Relaxed surfaces of CuTeSAg3 (I213)

Miller indices refer to the conventional cell with roughly a = 9.7 Å. A slab's termination, or an adsorbate's site, needn't be the most stable one. Unless it was free, the lattice is the bulk crystal's, which may come from another functional.

A (110) slab (48 Ag, 16 Cu, 16 S and 16 Te atoms), relaxed in r2SCAN+rVV10 with the first 36 atoms held:
96
Lattice="9.9309 0 0 0 14.0445 0 0 0 28.4445" pbc="T T F"
Ag 7.448 4.448 11.53
Ag 2.483 11.47 11.53
S 4.93 3.511 12.417
S 9.896 10.533 12.417
Te 7.713 0.374 12.467
S 0.035 3.561 12.467
Cu 1.303 5.354 12.467
Te 2.747 7.396 12.467
S 5.001 10.583 12.467
Cu 6.269 12.377 12.467
Te 2.218 0 12.841
Te 7.184 7.022 12.841
Ag 2.483 2.862 13.116
Ag 7.448 9.884 13.116
Ag 4.965 0.819 13.286
Ag 0 7.841 13.286
Ag 3.641 5.267 14.222
Ag 9.013 5.267 14.222
Ag 4.047 12.289 14.222
Ag 8.606 12.289 14.222
Ag 0 2.692 15.159
Ag 4.965 9.714 15.159
Ag 7.448 0.649 15.329
Ag 2.483 7.671 15.329
Te 7.184 3.511 15.604
Te 2.218 10.533 15.604
S 9.896 0 16.028
Te 2.747 3.137 15.978
Cu 1.303 5.179 15.978
S 0.035 6.973 15.978
S 4.93 7.022 16.028
Te 7.713 10.16 15.978
Cu 6.269 12.201 15.978
S 5.001 13.995 15.978
Ag 7.448 6.086 16.914
Ag 2.483 13.108 16.914
Ag 0.001 9.613 8.221
Ag 7.803 7.737 8.336
Te 2.593 10.499 8.326
Ag 5.053 3.654 8.432
Te 2.342 3.881 8.353
Te 7.333 10.645 8.383
Ag 9.469 12.339 8.487
S 5.446 7.012 8.699
S 0.692 0.383 8.813
Te 7.709 3.065 8.807
Ag 3.222 1.386 8.953
Cu 6.869 5.392 9.104
S 0.15 7.122 9.146
S 5.016 13.753 9.084
Cu 2.155 12.819 9.182
Ag 9.763 4.628 9.887
Ag 3.815 8.562 9.853
Ag 2.406 6.009 10.044
Ag 4.87 11.328 10.002
Ag 7.302 13.095 10.037
Ag 5.856 1.792 10.563
Ag 6.549 8.845 10.631
Cu 8.632 10.69 10.608
Ag 1.03 2.057 10.687
Cu 3.555 3.597 10.653
Ag 1.151 9.032 10.704
Cu 8.726 6.985 10.875
Cu 3.894 13.783 10.977
Ag 5.031 5.934 11.112
Ag 0.061 13.154 11.175
Ag 5.026 4.402 17.269
Ag 0.065 11.621 17.332
Cu 8.86 3.772 17.467
Cu 3.76 10.571 17.57
Ag 6.116 8.524 17.741
Ag 5.996 1.454 17.757
Cu 3.666 6.866 17.837
Ag 1.583 8.71 17.813
Cu 8.521 13.959 17.791
Ag 0.891 1.719 17.881
Ag 2.336 4.46 18.407
Ag 9.836 6.228 18.442
Ag 7.372 11.546 18.4
Ag 8.781 8.994 18.591
Ag 4.798 12.927 18.558
Cu 7.12 4.736 19.263
S 5.116 10.433 19.298
Cu 1.903 12.163 19.341
S 0.051 3.803 19.361
Ag 8.187 2.125 19.491
Te 2.743 0.446 19.637
S 5.658 3.128 19.632
S 0.481 10.544 19.745
Ag 4.503 5.216 19.958
Ag 0.088 13.902 20.012
Te 2.367 6.91 20.062
Te 7.558 7.056 20.118
Ag 2.837 9.819 20.109
Te 7.308 13.674 20.091
Ag 4.966 7.943 20.223

A (110) slab (24 Ag, 8 Cu, 8 S and 8 Te atoms), relaxed in r2SCAN+rVV10 with the first 18 atoms held:
48
Lattice="8.6004 0 0 -2.8668 8.1086 0 0 0 27.5078" pbc="T T F"
S 5.713 2.085 11.53
Cu 4.981 4.156 11.53
S -0.02 6.053 11.48
Te 4.148 6.513 11.53
Te 1.281 1.811 11.904
Ag -0.903 3.68 12.179
Ag 2.198 4.527 12.349
Ag 3.77 2.291 13.286
Ag 6.402 6.013 13.286
Ag 6.402 1.554 14.222
Ag 3.77 6.456 14.392
Te 1.281 7.893 14.667
Te -0.976 4.054 15.041
S 2.928 4.054 15.041
Cu 5.124 4.054 15.041
S 5.713 8.08 15.091
Ag 2.198 1.486 15.978
Ag -0.903 6.72 16.148
Te 7.011 4.02 7.504
Ag 0.258 5.994 7.462
Ag 0.924 2.623 7.659
Te 4.584 0.186 7.793
Cu 2.117 0.279 8.069
S -0.046 0.195 8.163
S 2.82 4.203 8.209
Ag 5.057 5.739 8.749
Ag 4.829 2.831 9.042
Ag 7.654 2.095 9.69
Cu -0.842 4.972 9.718
Ag 1.975 6.138 9.698
Cu 2.229 3.11 9.996
Ag 3.567 0.63 10.411
Ag -1.916 7.456 10.366
Cu 4.962 1.116 16.639
Ag 7.945 1.82 16.757
Ag 2.351 6.411 16.88
Cu 5.026 7.016 16.909
Ag 6.231 4.55 17.443
Ag 3.573 3.487 17.461
Ag 0.564 4.261 17.564
Cu 2.99 0.148 18.122
S 5.832 2.155 18.382
Te 1.619 2.085 19.041
Te 4.309 5.938 19.133
S 0.663 6.296 19.128
Ag -1.711 6.653 19.079
Ag 7.929 0.617 19.246
Ag 2.382 8.085 19.348

A (310) slab (48 Ag, 16 Cu, 16 S and 16 Te atoms), relaxed in r2SCAN+rVV10 with the first 42 atoms held:
96
Lattice="9.9309 0 0 -4.9655 15.7022 0 0 0 28.1989" pbc="T T F"
Ag 2.483 11.41 11.525
Te 2.218 14.299 11.546
Ag 4.965 15.231 11.578
Cu 6.269 4.632 12.036
Ag 0.918 8.636 11.996
Ag 6.29 8.636 11.996
Cu -3.662 12.64 11.957
Ag 4.965 2.042 12.415
Te 2.218 2.973 12.447
Ag 2.483 5.862 12.468
S -0.035 10.969 12.737
S 5.001 11.036 12.759
Te 7.713 2.806 12.949
Cu -1.303 7.105 12.86
Ag 0 4.625 13.276
Ag 2.483 0.29 13.481
Ag -1.325 13.347 13.567
Ag 4.047 13.347 13.567
Ag -2.483 10.701 13.652
Ag 4.965 6.367 13.857
Te 2.747 8.185 14.185
Cu 3.662 3.886 14.273
S 4.93 0.022 14.396
S -4.93 15.658 14.374
Ag 7.448 5.13 14.665
Te 7.184 8.018 14.686
Ag 0 8.95 14.718
Ag 1.325 2.355 15.137
Ag 5.883 2.355 15.137
Cu 1.303 6.359 15.098
Cu -3.662 14.053 15.176
Ag 4.965 11.463 15.556
Te 2.218 12.395 15.588
Ag 2.483 15.283 15.608
S 4.93 4.688 15.878
S 0.035 4.755 15.9
Cu 3.662 0.824 16
Te -2.218 12.227 16.089
Ag 0 14.046 16.417
Ag 2.483 9.712 16.621
Ag -0.918 7.066 16.707
Ag 3.641 7.066 16.707
Ag 2.962 13.621 7.642
S 0.604 13.184 7.96
S 5.308 13.193 8.218
S 4.832 2.181 8.71
Cu 1.843 11.556 8.843
Ag 0.644 15.507 8.897
Ag -4.154 15.566 8.94
S 9.273 1.861 9.04
Ag -0.098 9.838 9.092
Te -2.761 9.181 9.305
Ag -2.604 11.999 9.425
Te 2.537 9.241 9.574
Cu 8.187 0.096 9.751
Ag 4.833 10.805 9.947
Cu 3.991 13.31 10.006
Cu 4.778 3.871 10.086
Ag 3.128 1.354 10.251
Ag 6.861 2.276 10.254
Ag -0.588 3.859 10.49
Ag 7.344 6.478 10.507
Ag 0.013 12.54 10.479
S 4.858 5.892 10.977
Te -2.153 14.373 11.016
S -0.141 6.266 11.19
Cu -1.467 10.207 11.246
Ag -0.017 0.397 16.842
Ag 2.448 4.458 16.857
S 0.06 9.375 17.308
S 5.079 9.614 17.286
Cu 3.842 13.206 17.365
Ag -2.765 14.512 17.709
Ag 5.038 2.953 17.777
Te 7.523 1.518 17.918
Ag 6.277 7.568 17.867
Te 2.299 1.73 17.961
Cu 1.301 7.751 18.099
Cu 1.829 14.755 18.171
Ag 4.543 0.286 18.52
Ag -2.708 10.371 18.553
Ag -0.142 11.524 18.628
Cu 4.547 11.103 18.94
S 5.295 13.283 19.055
Te 7.174 5.445 19.169
Ag -0.116 5.789 19.162
Te 2.596 5.953 19.298
Ag 3.522 8.6 19.29
Ag 4.033 15.321 19.341
S 0.314 13.795 19.458
Ag 2.489 12.614 19.697
Ag -1.962 7.832 20.21
Ag 0.87 9.23 20.301
Ag 5.749 9.676 20.915
Te -1.539 10.331 21.109
Te 3.167 10.494 21.3

A (301) slab (48 Ag, 16 Cu, 16 S and 16 Te atoms), relaxed in r2SCAN+rVV10 with the first 32 atoms held:
96
Lattice="9.9309 0 0 4.9655 15.7022 0 0 0 26.9617" pbc="T T F"
Ag 9.931 5.205 11.211
Ag 12.414 8.722 11.416
Ag 4.047 2.355 11.911
Ag 8.606 2.355 11.911
Cu 3.662 6.202 11.95
Cu 8.628 14.21 11.871
Ag 7.448 11.691 12.405
Cu 6.269 0.746 12.617
Ag 4.965 15.207 12.61
S 5.001 12.584 12.74
S 9.896 12.606 12.674
Te 2.218 4.376 12.863
Te 7.713 4.878 13.03
Ag 12.414 13.818 13.115
Ag 4.965 9.788 13.167
Ag 5.883 7.066 13.481
Ag 11.256 7.066 13.481
Ag 2.483 0.313 13.847
Ag 4.965 4.344 13.794
Te 7.713 9.254 13.932
Te 12.149 9.756 14.099
S 5.001 1.548 14.222
S 9.896 1.526 14.288
Cu 6.269 13.386 14.344
Ag 9.931 14.627 14.352
Ag 7.448 2.441 14.556
Cu 3.662 7.93 15.012
Ag 4.047 11.777 15.051
Ag 8.606 11.777 15.051
Cu 13.593 15.624 15.09
Ag 2.483 5.41 15.546
Ag 9.931 8.927 15.75
S 14.503 14.789 6.977
Te 2.158 6.3 7.422
S 9.568 15.269 7.647
Ag 12.046 15.001 7.667
Te 7.757 6.835 7.756
Ag 6.919 15.004 7.853
Ag 9.569 1.098 8.228
Cu 8.962 13.317 8.227
Ag 11.757 8.879 8.336
Te 7.549 11.288 8.435
Ag 14 12.998 8.495
Ag 5.942 5.12 8.653
Cu 8.742 4.797 8.774
Cu 10.056 11.147 8.936
Cu 10.308 6.816 9.139
Ag 3.964 7.114 9.179
Ag 7.243 2.466 9.31
Ag 8.492 8.972 9.47
S 9.759 3.063 9.586
S 4.83 3.202 9.63
Te 12.48 11.118 9.658
Ag 2.467 4.773 9.844
Ag 4.977 0.408 10.014
Ag 6.708 13.261 10.157
Ag 10.804 13.391 10.173
Ag 7.289 6.566 10.682
Te 12.649 15.494 10.836
Te 2.18 0.272 10.952
S 9.984 7.805 11.183
S 4.95 7.899 11.245
Cu 6.095 4.051 11.27
Ag 9.875 10.354 11.52
Cu 6.147 10.04 15.723
S 4.877 6.269 15.762
S 9.814 6.011 15.923
Te 12.142 13.835 16.059
Te 7.697 14.336 16.133
Ag 7.397 7.465 16.185
Ag 6.222 0.937 16.512
Ag 9.115 2.19 16.71
Ag 4.987 13.9 16.805
Ag 12.406 9.479 17.022
Cu 10.671 4.279 17.053
Te 2.841 2.861 17.183
Cu 11.16 7.053 17.315
S 4.877 10.865 17.315
Ag 5.001 8.277 17.54
S 9.638 10.888 17.494
Ag 8.122 4.916 17.588
Ag 7.179 11.763 17.612
Ag 1.248 0.911 18.107
Cu 8.303 9.252 18.058
Ag 2.903 5.251 18.463
Te 7.006 2.59 18.593
Ag 11.492 14.82 18.612
Ag 4.155 0.972 18.719
Ag 9.501 12.792 18.944
Cu 8.63 0.787 18.979
Te 7.194 7.216 19.067
S 4.892 14.756 19.218
Te 2.586 7.796 19.332
Ag 9.823 7.623 19.492
Ag 7.263 14.586 19.756
S 9.617 14.785 20.27

A (100) slab (36 Ag, 12 Cu, 12 S and 12 Te atoms), relaxed in r2SCAN+rVV10 with the first 28 atoms held:
72
Lattice="9.9309 0 0 0 9.9309 0 0 0 29.2751" pbc="T T F"
Ag 4.965 2.483 11.759
Cu 1.303 1.303 12.144
Cu 8.628 3.662 12.144
Ag 0 7.448 12.165
Te 2.747 7.184 13.059
Te 7.184 7.713 13.059
Ag 3.641 0 13.323
Ag 9.013 0 13.323
Ag 0.918 4.965 13.323
Ag 6.29 4.965 13.323
Te 7.184 2.218 13.588
Te 2.747 2.747 13.588
Ag 0 2.483 14.482
Cu 8.628 6.269 14.503
Cu 1.303 8.628 14.503
Ag 4.965 7.448 14.888
Ag 2.483 0.918 15.806
Ag 7.448 4.047 15.806
S 5.001 5.001 15.841
S 9.896 5.001 15.771
Ag 2.483 6.29 15.806
Ag 7.448 8.606 15.806
S 0.035 9.896 15.771
S 4.93 9.896 15.841
Ag 0 7.448 16.724
Ag 4.965 2.483 17.131
Cu 6.269 6.269 17.11
Cu 3.662 8.628 17.11
Te 2.328 6.936 7.705
Te 7.603 7.961 7.705
Ag 7.161 5.298 7.754
Ag 2.77 9.599 7.754
Ag 4.965 7.448 7.929
Te 2.3 2.341 7.996
Te 7.631 2.624 7.996
Ag 4.965 2.483 8.448
Ag 8.734 6.549 9.72
Ag 1.197 8.347 9.72
Ag 0 2.483 9.795
Cu 3.306 1.052 9.931
Cu 6.625 3.913 9.931
Ag 3.393 6.419 10.147
Ag 6.538 8.477 10.147
Ag 7.382 1.383 10.64
Ag 2.548 3.583 10.64
S 9.86 0.107 10.94
S 0.071 4.858 10.94
S 4.816 0.01 11.102
S 5.115 4.955 11.102
Te 7.752 2.376 17.988
Te 2.179 2.59 17.988
Ag 3.844 5.081 18.18
Ag 6.087 9.816 18.18
Ag 0.812 5.16 18.29
Ag 9.119 9.737 18.29
Te 7.708 7.331 18.816
Te 2.223 7.565 18.816
Cu 3.788 1.103 19.243
Cu 6.143 3.862 19.243
Ag 4.965 7.448 19.323
Cu 1.056 1.213 19.691
Cu 8.875 3.752 19.691
Ag 7.572 0.825 20.511
Ag 2.359 4.141 20.511
S 5.007 0.099 20.819
S 4.924 4.866 20.819
Ag 7.404 5.467 21.03
Ag 2.527 9.429 21.03
Ag 4.965 2.483 21.205
S 0.026 0.12 21.271
S 9.905 4.846 21.271
Ag 0 2.483 21.749

A (100) slab (72 Ag, 24 Cu, 24 S and 24 Te atoms), relaxed in r2SCAN+rVV10 with the first 56 atoms held:
144
Lattice="14.0445 0 0 0 14.0445 0 0 0 29.3177" pbc="T T F"
Ag 5.267 5.267 11.78
Ag 12.289 12.289 11.78
Cu 8.866 0 12.165
Cu 8.69 3.511 12.165
Ag 12.289 5.267 12.187
Cu 1.843 7.022 12.165
Cu 1.668 10.533 12.165
Ag 5.267 12.289 12.187
Te 3.511 0.374 13.08
Te 0 3.137 13.08
Te 10.533 7.396 13.08
Te 7.022 10.16 13.08
Ag 6.373 0.649 13.345
Ag 11.182 2.862 13.345
Ag 2.574 4.448 13.345
Ag 7.959 6.086 13.345
Ag 13.395 7.671 13.345
Ag 4.16 9.884 13.345
Ag 9.597 11.47 13.345
Ag 0.937 13.108 13.345
Te 10.907 0 13.609
Te 6.648 3.511 13.609
Te 3.885 7.022 13.609
Te 13.671 10.533 13.609
Ag 8.778 1.756 14.503
Cu 0 5.179 14.524
Cu 10.533 5.354 14.524
Ag 1.756 8.778 14.503
Cu 7.022 12.201 14.524
Cu 3.511 12.377 14.524
Ag 1.756 1.756 14.909
Ag 8.778 8.778 14.909
Ag 4.33 0.819 15.828
Ag 13.226 2.692 15.828
S 10.533 3.561 15.792
Ag 8.129 4.618 15.828
Ag 2.405 5.916 15.828
S 0 6.973 15.792
Ag 11.352 7.841 15.828
Ag 6.203 9.714 15.828
S 3.511 10.583 15.792
Ag 1.106 11.64 15.828
Ag 9.427 12.938 15.828
S 7.022 13.995 15.792
S 0.05 0 15.863
S 3.461 3.511 15.863
S 7.072 7.022 15.863
S 10.484 10.533 15.863
Ag 12.289 5.267 16.746
Ag 5.267 12.289 16.746
Cu 1.843 0 17.131
Cu 1.668 3.511 17.131
Cu 8.866 7.022 17.131
Cu 8.69 10.533 17.131
Ag 5.267 5.267 17.152
Ag 12.289 12.289 17.152
Ag 1.653 2.036 7.748
Ag 8.88 8.497 7.748
Te 3.477 0.043 7.78
Te 13.769 3.89 7.757
Ag 2.222 4.929 7.833
Ag 8.311 5.605 7.833
Te 10.809 6.644 7.757
Te 7.056 10.49 7.78
Te 6.934 3.152 8.006
Te 3.599 7.381 8.006
Te 11.073 0.188 8.129
Te 13.504 10.345 8.129
Ag 5.267 5.267 8.5
Ag 4.212 2.561 8.955
Ag 6.321 7.972 8.955
Ag 9.206 2.182 9.333
Ag 1.327 8.352 9.333
Ag 1.751 11.203 9.34
Ag 8.783 13.374 9.34
Cu 11.056 12.072 9.441
Cu 13.522 12.506 9.441
Cu 8.867 10.659 9.458
Cu 1.666 13.919 9.458
Ag 13.456 1.896 9.564
Ag 11.122 8.637 9.564
Cu 7.372 4.694 10.075
Cu 3.161 5.839 10.075
Ag 4.241 0.123 10.373
Ag 0.706 4.414 10.365
Ag 9.828 6.119 10.365
Ag 6.292 10.411 10.373
Ag 6.61 2.307 10.807
Ag 3.923 8.226 10.807
Ag 11.131 0.776 10.868
Ag 13.447 9.757 10.868
S 3.527 10.755 10.947
S 7.006 13.823 10.947
S 10.51 3.639 10.989
S 3.307 3.816 10.953
S 7.226 6.717 10.953
S 0.024 6.894 10.989
S 10.427 10.57 10.982
S 0.106 14.008 10.982
Te 6.976 2.851 17.799
Te 3.558 7.682 17.799
Te 10.55 0.341 17.977
Te 14.028 10.193 17.977
Ag 2.646 11.436 18.225
Ag 7.888 13.142 18.225
Ag 13.465 0.705 18.281
Ag 11.113 9.828 18.281
Ag 4.228 2.988 18.468
Ag 10.81 3.424 18.506
Ag 13.767 7.109 18.506
Ag 6.305 7.545 18.468
Te 13.761 3.593 18.683
Te 10.817 6.941 18.683
Te 6.701 10.551 18.659
Te 3.832 14.026 18.659
Cu 7.278 5.003 19.044
Cu 3.255 5.53 19.044
Cu 0.156 12.293 19.321
Cu 10.377 12.285 19.321
Ag 1.836 1.823 19.387
Ag 8.698 8.711 19.387
Cu 8.514 2.86 19.75
Cu 2.02 7.673 19.75
Ag 6.374 1.105 19.878
Ag 4.16 9.428 19.878
Ag 9.153 0.402 20.527
Ag 9.55 5.187 20.466
Ag 0.983 5.346 20.466
Ag 1.38 10.131 20.527
S 3.19 3.998 20.627
S 7.344 6.536 20.627
Ag 12.02 1.264 20.685
Ag 12.558 9.269 20.685
Ag 5.267 5.267 20.796
Ag 8.09 11.854 20.834
Ag 2.443 12.724 20.834
S 10.477 10.686 20.851
S 0.056 13.892 20.851
S 10.177 2.834 21.154
S 0.356 7.699 21.154
Ag 12.289 12.289 21.208
Ag 5.267 12.289 21.619
S 3.494 10.698 21.858
S 7.04 13.88 21.858
